Relaxed structures from a DFT study of atomic H adsorbed on β-Si3N4(10-10) with 4.5 NH2 and 4.5 NH per nm²

They can include metastable forms and reference structures, such as a clean host or a free molecule. Learned potentials proposed many of the starting structures, and made any amorphous part.

A slab (H31N54Si36, net moment 1 μB), relaxed in r2SCAN+rVV10 with the first 48 atoms held:
121
Lattice="11.5584 0 0 -1.5723 11.451 0 0 0 26" pbc="T T F"
H 10.957 0.417 5
H 8.768 2.325 5
H 6.58 4.234 5
H 4.391 6.143 5
H 2.203 8.051 5
H 0.014 9.96 5
H 4.838 0.961 6.159
H 2.649 2.869 6.159
H 0.461 4.778 6.159
H 9.831 6.686 6.159
H 7.642 8.595 6.159
H 5.454 10.504 6.159
Si 10.872 0.317 6.477
Si 8.683 2.225 6.477
Si 6.495 4.134 6.477
Si 4.306 6.042 6.477
Si 2.118 7.951 6.477
Si -0.071 9.859 6.477
N 5.232 0.477 6.955
N 9.247 0.663 6.975
N 3.044 2.386 6.955
N 7.058 2.571 6.975
N 0.855 4.294 6.955
N 4.87 4.48 6.975
N 10.225 6.203 6.955
N 2.681 6.388 6.975
N 8.037 8.111 6.955
N 0.493 8.297 6.975
N 5.848 10.02 6.955
N 9.863 10.205 6.975
N 0.355 1.511 7.179
N 9.725 3.42 7.179
N 7.536 5.328 7.179
N 5.348 7.237 7.179
N 3.159 9.145 7.179
N 0.971 11.054 7.179
Si 1.998 1.187 7.629
Si -0.191 3.095 7.629
Si 9.18 5.003 7.629
Si 6.991 6.912 7.629
Si 4.803 8.82 7.629
Si 2.614 10.729 7.629
Si 6.138 1.516 7.997
Si 3.95 3.425 7.997
Si 1.761 5.333 7.997
Si -0.427 7.242 7.997
Si 8.943 9.15 7.997
Si 6.754 11.059 7.997
N 7.252 0.593 8.945
N 5.061 2.501 8.941
N 2.877 4.417 8.946
N 7.872 10.141 8.947
N 0.693 6.331 8.952
N 10.064 8.235 8.951
N 2.112 1.288 9.352
N -0.079 3.19 9.359
N 9.292 5.098 9.36
N 7.105 7.005 9.359
N 4.922 8.916 9.354
N 2.728 10.824 9.353
Si 3.258 0.399 10.294
Si 1.057 2.288 10.311
Si 10.419 4.188 10.318
Si 8.232 6.093 10.319
Si 6.056 8.012 10.315
Si 3.885 9.937 10.296
Si 7.398 0.753 10.667
Si 5.207 2.653 10.661
Si 3.021 4.556 10.669
Si 0.831 6.455 10.677
Si 10.182 8.379 10.675
Si 8.004 10.3 10.672
N 9.039 0.436 11.134
N 6.846 2.333 11.118
N 4.665 4.233 11.123
N 2.478 6.141 11.148
N 9.649 9.966 11.14
N 0.279 8.048 11.165
N 4.163 1.453 11.279
N 1.972 3.358 11.285
N -0.216 5.26 11.287
N 9.156 7.167 11.282
N 6.969 9.087 11.278
N 4.784 10.998 11.278
N 0.172 1.263 11.397
N 9.532 3.177 11.415
N 7.345 5.083 11.423
N 5.162 6.995 11.41
N 2.978 8.904 11.372
N 0.781 10.816 11.367
Si 1.348 9.253 11.728
Si -0.858 11.137 11.846
Si 10.095 1.593 11.877
Si 7.887 3.49 11.866
Si 5.694 5.407 11.865
Si 3.519 7.325 11.852
H 4.186 1.257 12.275
H 2.094 3.084 12.251
H -0.104 4.99 12.254
H 9.155 6.992 12.276
H 6.876 8.995 12.28
H 4.674 10.917 12.283
N 7.733 3.152 13.544
N 5.374 5.241 13.548
N 10.061 1.297 13.574
N 3.236 7.276 13.57
N 1.281 9.174 13.565
N -0.879 10.836 13.559
H 6.869 2.747 13.878
H 5.215 4.308 13.903
H 3.468 6.361 13.947
H 1.675 8.263 13.874
H 0.317 9.409 13.872
H 9.739 10.941 13.934
H 9.164 1.532 13.988
H 1.893 9.906 13.962
H 1.282 0.037 14.079
H 10.784 1.775 14.101
H 3.821 7.942 14.075
H 8.122 3.777 14.236
H 5.933 5.764 14.211

A slab (H31N54Si36, net moment 1 μB), relaxed in r2SCAN+rVV10 with the first 48 atoms held:
121
Lattice="11.5584 0 0 -1.5723 11.451 0 0 0 26" pbc="T T F"
H 10.957 0.417 5
H 8.768 2.325 5
H 6.58 4.234 5
H 4.391 6.143 5
H 2.203 8.051 5
H 0.014 9.96 5
H 4.838 0.961 6.159
H 2.649 2.869 6.159
H 0.461 4.778 6.159
H 9.831 6.686 6.159
H 7.642 8.595 6.159
H 5.454 10.504 6.159
Si 10.872 0.317 6.477
Si 8.683 2.225 6.477
Si 6.495 4.134 6.477
Si 4.306 6.042 6.477
Si 2.118 7.951 6.477
Si -0.071 9.859 6.477
N 5.232 0.477 6.955
N 9.247 0.663 6.975
N 3.044 2.386 6.955
N 7.058 2.571 6.975
N 0.855 4.294 6.955
N 4.87 4.48 6.975
N 10.225 6.203 6.955
N 2.681 6.388 6.975
N 8.037 8.111 6.955
N 0.493 8.297 6.975
N 5.848 10.02 6.955
N 9.863 10.205 6.975
N 0.355 1.511 7.179
N 9.725 3.42 7.179
N 7.536 5.328 7.179
N 5.348 7.237 7.179
N 3.159 9.145 7.179
N 0.971 11.054 7.179
Si 1.998 1.187 7.629
Si -0.191 3.095 7.629
Si 9.18 5.003 7.629
Si 6.991 6.912 7.629
Si 4.803 8.82 7.629
Si 2.614 10.729 7.629
Si 6.138 1.516 7.997
Si 3.95 3.425 7.997
Si 1.761 5.333 7.997
Si -0.427 7.242 7.997
Si 8.943 9.15 7.997
Si 6.754 11.059 7.997
N 7.251 0.594 8.944
N 5.062 2.505 8.941
N 2.88 4.422 8.95
N 10.059 8.232 8.947
N 7.868 10.139 8.947
N 0.695 6.328 8.952
N 2.112 1.278 9.356
N -0.077 3.185 9.359
N 9.295 5.094 9.359
N 7.114 7.005 9.356
N 4.922 8.914 9.356
N 2.732 10.827 9.352
Si 3.246 0.374 10.309
Si 1.053 2.273 10.315
Si 10.423 4.183 10.317
Si 8.246 6.098 10.316
Si 6.08 8.027 10.301
Si 3.88 9.943 10.296
Si 7.401 0.752 10.667
Si 5.203 2.644 10.661
Si 3.013 4.546 10.672
Si 0.812 6.471 10.676
Si 10.191 8.39 10.671
Si 8.015 10.307 10.671
N 9.04 0.439 11.134
N 6.844 2.332 11.117
N 4.659 4.23 11.132
N 0.278 8.056 11.142
N 9.654 9.975 11.129
N 2.47 6.14 11.167
N 4.157 1.448 11.28
N 1.969 3.352 11.285
N -0.214 5.258 11.283
N 9.157 7.176 11.28
N 6.974 9.096 11.28
N 4.784 11 11.279
N 0.176 1.256 11.407
N 9.535 3.175 11.417
N 7.353 5.08 11.415
N 5.179 6.988 11.382
N 2.977 8.906 11.37
N 0.793 10.8 11.397
Si 3.544 7.342 11.729
Si 5.709 5.397 11.841
Si 1.335 9.224 11.848
Si 10.101 1.59 11.883
Si 7.891 3.485 11.863
Si -0.844 11.125 11.872
H 4.232 1.214 12.262
H 2.083 3.081 12.253
H -0.164 5.038 12.267
H 9.152 7.01 12.276
H 6.942 8.951 12.281
H 4.783 10.827 12.278
N 7.71 3.167 13.539
N 10.056 1.303 13.579
N 5.398 5.271 13.552
N 3.491 7.265 13.568
N 1.32 8.918 13.56
N -0.894 10.807 13.564
H 6.885 2.692 13.878
H 5.247 4.325 13.887
H 3.91 6.362 13.869
H 2.527 7.479 13.886
H 0.377 9.011 13.932
H 9.163 1.528 14
H 4.09 8.005 13.96
H 9.751 10.985 13.97
H 10.787 1.764 14.109
H 1.895 9.582 14.081
H -0.198 11.295 14.117
H 6.082 5.71 14.163
H 8.117 3.755 14.251

A slab (H31N54Si36, net moment 1 μB), relaxed in r2SCAN+rVV10 with the first 48 atoms held:
121
Lattice="11.5584 0 0 -1.5723 11.451 0 0 0 26" pbc="T T F"
H 10.957 0.417 5
H 8.768 2.325 5
H 6.58 4.234 5
H 4.391 6.143 5
H 2.203 8.051 5
H 0.014 9.96 5
H 4.838 0.961 6.159
H 2.649 2.869 6.159
H 0.461 4.778 6.159
H 9.831 6.686 6.159
H 7.642 8.595 6.159
H 5.454 10.504 6.159
Si 10.872 0.317 6.477
Si 8.683 2.225 6.477
Si 6.495 4.134 6.477
Si 4.306 6.042 6.477
Si 2.118 7.951 6.477
Si -0.071 9.859 6.477
N 5.232 0.477 6.955
N 9.247 0.663 6.975
N 3.044 2.386 6.955
N 7.058 2.571 6.975
N 0.855 4.294 6.955
N 4.87 4.48 6.975
N 10.225 6.203 6.955
N 2.681 6.388 6.975
N 8.037 8.111 6.955
N 0.493 8.297 6.975
N 5.848 10.02 6.955
N 9.863 10.205 6.975
N 0.355 1.511 7.179
N 9.725 3.42 7.179
N 7.536 5.328 7.179
N 5.348 7.237 7.179
N 3.159 9.145 7.179
N 0.971 11.054 7.179
Si 1.998 1.187 7.629
Si -0.191 3.095 7.629
Si 9.18 5.003 7.629
Si 6.991 6.912 7.629
Si 4.803 8.82 7.629
Si 2.614 10.729 7.629
Si 6.138 1.516 7.997
Si 3.95 3.425 7.997
Si 1.761 5.333 7.997
Si -0.427 7.242 7.997
Si 8.943 9.15 7.997
Si 6.754 11.059 7.997
N 7.25 0.6 8.944
N 5.062 2.509 8.945
N 2.874 4.417 8.944
N 0.684 6.322 8.943
N 10.054 8.234 8.944
N 7.868 10.143 8.945
N 2.127 1.269 9.359
N -0.062 3.178 9.358
N 9.306 5.084 9.357
N 7.119 6.994 9.359
N 4.93 8.902 9.36
N 2.742 10.809 9.36
Si 3.246 0.35 10.31
Si 1.056 2.259 10.309
Si 10.425 4.164 10.309
Si 8.238 6.073 10.31
Si 6.049 7.982 10.311
Si 3.861 9.89 10.312
Si 7.374 0.73 10.67
Si 5.185 2.639 10.671
Si 2.997 4.545 10.669
Si 0.807 6.454 10.668
Si 10.179 8.363 10.669
Si 7.989 10.272 10.671
N 9.008 0.397 11.142
N 6.82 2.306 11.142
N 4.632 4.216 11.144
N 2.442 6.121 11.137
N 0.259 8.036 11.127
N 9.624 9.938 11.148
N 4.149 1.423 11.307
N 1.961 3.331 11.303
N -0.235 5.245 11.296
N 9.138 7.152 11.305
N 6.95 9.059 11.307
N 4.763 10.966 11.307
N 0.163 1.219 11.372
N 9.534 3.126 11.375
N 7.346 5.034 11.374
N 5.156 6.945 11.379
N 2.971 8.849 11.382
N 0.779 10.76 11.374
Si 10.091 1.55 11.847
Si 7.903 3.458 11.847
Si 3.522 7.268 11.843
Si 1.338 9.184 11.836
Si -0.853 11.095 11.843
Si 5.716 5.367 11.851
H 4.521 0.971 12.132
H 2.312 2.895 12.145
H 9.494 6.718 12.147
H 7.324 8.606 12.131
H 5.141 10.513 12.13
H 0.055 4.863 12.187
N 3.45 6.977 13.543
N 10.036 1.283 13.555
N 7.85 3.19 13.555
N 5.674 5.104 13.559
N 1.243 8.942 13.554
N -0.895 10.847 13.558
H 9.125 1.524 13.937
H 6.939 3.425 13.94
H 4.772 5.367 13.947
H 2.513 6.981 13.932
H 0.39 9.336 13.946
H 9.74 11.043 13.934
H 10.739 1.795 14.076
H 8.553 3.702 14.075
H 6.394 5.603 14.069
H 0.578 7.06 14.063
H 4.059 7.538 14.125
H 2.045 9.215 14.105
H -0.233 11.429 14.06

A slab (H30N54Si36), relaxed in r2SCAN+rVV10 with the first 48 atoms held:
120
Lattice="11.5584 0 0 -1.5723 11.451 0 0 0 26" pbc="T T F"
H 10.957 0.417 5
H 8.768 2.325 5
H 6.58 4.234 5
H 4.391 6.143 5
H 2.203 8.051 5
H 0.014 9.96 5
H 4.838 0.961 6.159
H 2.649 2.869 6.159
H 0.461 4.778 6.159
H 9.831 6.686 6.159
H 7.642 8.595 6.159
H 5.454 10.504 6.159
Si 10.872 0.317 6.477
Si 8.683 2.225 6.477
Si 6.495 4.134 6.477
Si 4.306 6.042 6.477
Si 2.118 7.951 6.477
Si -0.071 9.859 6.477
N 5.232 0.477 6.955
N 9.247 0.663 6.975
N 3.044 2.386 6.955
N 7.058 2.571 6.975
N 0.855 4.294 6.955
N 4.87 4.48 6.975
N 10.225 6.203 6.955
N 2.681 6.388 6.975
N 8.037 8.111 6.955
N 0.493 8.297 6.975
N 5.848 10.02 6.955
N 9.863 10.205 6.975
N 0.355 1.511 7.179
N 9.725 3.42 7.179
N 7.536 5.328 7.179
N 5.348 7.237 7.179
N 3.159 9.145 7.179
N 0.971 11.054 7.179
Si 1.998 1.187 7.629
Si -0.191 3.095 7.629
Si 9.18 5.003 7.629
Si 6.991 6.912 7.629
Si 4.803 8.82 7.629
Si 2.614 10.729 7.629
Si 6.138 1.516 7.997
Si 3.95 3.425 7.997
Si 1.761 5.333 7.997
Si -0.427 7.242 7.997
Si 8.943 9.15 7.997
Si 6.754 11.059 7.997
N 7.25 0.6 8.947
N 5.063 2.507 8.943
N 2.874 4.42 8.944
N 0.689 6.327 8.948
N 10.053 8.232 8.944
N 7.865 10.141 8.945
N 2.128 1.272 9.358
N -0.061 3.178 9.358
N 9.305 5.083 9.359
N 7.118 6.99 9.358
N 4.931 8.898 9.357
N 2.744 10.815 9.355
Si 3.237 0.34 10.306
Si 1.051 2.252 10.308
Si 10.424 4.162 10.309
Si 8.233 6.069 10.31
Si 6.044 7.973 10.31
Si 3.854 9.883 10.304
Si 7.368 0.719 10.675
Si 5.178 2.62 10.668
Si 2.985 4.546 10.671
Si 0.812 6.451 10.679
Si 10.171 8.354 10.671
Si 7.983 10.263 10.671
N 9 0.387 11.149
N 4.616 4.191 11.138
N 0.242 8.021 11.145
N 9.615 9.929 11.145
N 6.81 2.295 11.155
N 2.447 6.119 11.171
N 4.138 1.411 11.316
N 1.955 3.323 11.312
N -0.226 5.23 11.308
N 9.135 7.138 11.307
N 2.947 8.84 11.339
N 6.942 9.051 11.301
N 4.75 10.959 11.307
N 0.156 1.206 11.361
N 9.527 3.116 11.363
N 7.334 5.028 11.374
N 5.154 6.922 11.367
N 0.767 10.748 11.355
Si 10.088 1.541 11.84
Si 7.9 3.451 11.845
Si 5.696 5.346 11.817
Si 1.329 9.176 11.836
Si -0.857 11.082 11.839
Si 3.534 7.3 11.872
H 4.564 0.917 12.091
H 2.388 2.825 12.082
H 0.158 4.767 12.122
H 9.513 6.687 12.131
H 5.102 10.512 12.145
H 7.263 8.637 12.166
N 10.048 1.28 13.55
N 5.589 5.018 13.516
N 1.301 8.918 13.54
N -0.896 10.823 13.548
N 7.883 3.198 13.558
N 3.592 7.301 13.583
H 9.141 1.514 13.944
H 4.699 4.732 13.893
H 0.405 9.164 13.95
H 9.758 11.066 13.942
H 6.991 3.457 13.962
H 4.259 6.697 14.028
H 2.042 9.386 14.048
H 10.758 1.788 14.063
H 8.614 3.696 14.051
H 2.718 7.375 14.083
H -0.181 11.327 14.06
H 6.115 5.566 14.183
